Relaxed point defects in Ti8ON4 (P-4m2)

Each is one defect in a periodic cell, named by the atoms that it adds and removes. Nearby atoms may have rearranged, and its site needn't be the most stable one. Unless it was free, the lattice is the bulk crystal's, which may come from another functional.

One interstitial He atom (HeN8O2Ti16), relaxed in r2SCAN with the lattice free:
27
Lattice="4.1674 -4.2371 0.0046 -8.3353 -0.0008 -0.0094 20.829 0.0018 -8.5675" pbc="T T T"
O 16.685 -4.163 -8.488
O 20.875 -4.162 -8.501
Ti 16.623 -2.038 -8.433
Ti 20.79 -2.049 -8.429
He 17.964 -4.161 -6.626
Ti 12.595 -4.163 -6.36
Ti 16.211 -4.163 -6.375
N 16.698 -2.064 -6.383
N 12.531 -2.024 -6.388
Ti 10.439 -2.096 -6.283
Ti 14.606 -1.992 -6.279
Ti 8.326 -2.05 -4.367
Ti 12.494 -2.039 -4.363
N 8.331 -4.164 -4.26
N 12.526 -4.163 -4.232
N 10.407 -2.067 -4.221
N 6.239 -2.022 -4.226
Ti 6.251 -4.164 -4.097
Ti 10.44 -4.163 -4.06
N 2.078 -4.164 -2.114
Ti 4.162 -4.163 -2.087
N 6.243 -4.164 -2.093
Ti 8.338 -4.164 -2.081
Ti 2.089 -2.045 -2.149
Ti 6.259 -2.045 -2.143
Ti -2.031 -4.165 -0.116
Ti 2.088 -4.163 -0.116

One Ti vacancy (N20O5Ti39), relaxed in r2SCAN:
64
Lattice="4.1902 -8.3803 0 8.3803 4.1902 0 0 4.1902 8.52" pbc="T T T"
O 4.19 -4.164 0.013
O 8.381 -4.191 0.001
O 8.379 4.167 0.014
Ti 4.177 -2.076 0.084
Ti 8.413 -2.106 0.121
Ti 4.156 2.104 0.129
Ti 8.396 2.079 0.082
N 4.192 -6.281 2.145
Ti 4.189 -4.215 2.097
Ti 8.38 -4.194 2.122
N 4.185 -2.102 2.115
N 8.387 -2.101 2.128
Ti 4.155 0.002 2.11
Ti 8.414 -0.004 2.115
N 4.185 2.097 2.138
N 8.381 2.104 2.112
Ti 8.388 4.222 2.106
Ti 6.245 -6.269 2.184
Ti 2.092 -2.098 2.18
Ti 6.282 -2.08 2.174
Ti 10.52 -2.11 2.179
Ti 6.286 2.084 2.181
Ti 4.19 -2.087 4.121
Ti 8.392 -2.093 4.12
Ti 4.188 2.088 4.132
Ti 8.37 2.086 4.118
Ti 4.191 -6.278 4.18
N 6.292 -2.093 4.238
N 8.385 -0.001 4.248
N 10.467 2.097 4.242
N 8.379 4.195 4.246
N 4.191 -4.183 4.257
N 10.484 -2.096 4.258
N 4.18 -0.009 4.263
N 2.092 2.099 4.268
N 6.284 2.095 4.256
N 4.193 4.189 4.256
Ti 6.278 -4.198 4.399
Ti 2.093 0.014 4.403
Ti 6.277 0.005 4.392
Ti 10.488 -0.009 4.399
Ti 6.289 4.192 4.4
Ti 6.379 -2.09 6.286
Ti 10.513 -2.085 6.345
Ti 6.259 2.083 6.34
Ti 10.371 2.092 6.287
N 6.276 -4.165 6.401
Ti 4.191 -4.116 6.435
Ti 4.19 -0.065 6.439
N 2.106 -0.024 6.401
N 6.275 -0.022 6.397
Ti 8.38 -0.004 6.397
N 10.485 0.024 6.405
Ti 2.088 2.097 6.354
Ti 4.189 4.195 6.393
N 6.283 4.188 6.4
Ti 8.38 4.187 6.393
Ti 2.144 -0.058 8.416
Ti 6.244 -0.042 8.421
Ti 10.518 0.039 8.429
Ti 6.285 4.189 8.427
Ti 2.043 4.257 8.416
O 4.172 4.208 8.513
O 8.396 4.175 8.515

One N vacancy (N19O5Ti40), relaxed in r2SCAN:
64
Lattice="4.1902 -8.3803 0 8.3803 4.1902 0 0 4.1902 8.52" pbc="T T T"
O 8.363 -4.213 0
Ti 4.184 -6.278 0.096
Ti 4.195 -2.094 0.115
Ti 8.382 -2.121 0.113
O 8.387 0.007 0.056
Ti 4.195 2.083 0.115
Ti 8.378 2.123 0.102
Ti 8.378 4.195 1.977
N 4.187 -6.295 2.12
Ti 4.177 -4.2 2.113
Ti 8.346 -4.195 2.115
N 4.186 -2.1 2.129
N 8.383 -2.09 2.134
Ti 4.231 0.001 2.115
Ti 8.391 0.013 2.127
N 4.193 2.092 2.134
N 8.381 2.112 2.129
Ti 10.482 -2.172 2.199
Ti 6.286 -2.107 2.199
Ti 2.083 -2.008 2.2
Ti 2.084 2.017 2.191
Ti 6.298 2.178 2.202
Ti 4.186 -6.245 4.116
Ti 4.175 -2.09 4.124
Ti 8.395 -2.103 4.131
Ti 4.192 2.095 4.129
Ti 8.383 2.058 4.125
N 4.188 -4.193 4.241
N 6.285 -2.096 4.259
N 10.492 -2.111 4.256
N 4.189 -0.001 4.275
N 8.379 0.003 4.252
N 2.08 2.078 4.258
N 6.301 2.111 4.267
N 10.458 2.113 4.258
N 4.194 4.188 4.275
Ti 6.285 -4.206 4.384
Ti 2.137 0.007 4.403
Ti 6.288 0.014 4.397
Ti 10.471 0.001 4.384
Ti 6.243 4.185 4.404
Ti 6.287 -2.098 6.319
Ti 2.028 2.088 6.319
Ti 6.365 2.105 6.33
Ti 10.386 2.107 6.32
Ti 6.357 6.275 6.318
Ti 4.187 -4.153 6.387
N 2.082 0.002 6.397
Ti 4.178 0.009 6.409
N 6.276 0 6.393
Ti 8.378 -0.041 6.401
N 10.473 0.001 6.381
N 2.101 4.186 6.384
Ti 4.205 4.18 6.408
N 6.302 4.191 6.4
Ti 8.382 4.196 6.545
Ti 2.09 0.003 8.419
Ti 6.274 -0.007 8.411
Ti 10.45 -0.005 8.401
Ti 2.12 4.2 8.406
Ti 6.301 4.194 8.425
O 4.186 -4.17 8.465
O 4.176 0.005 8.519
O 4.215 4.186 8.517
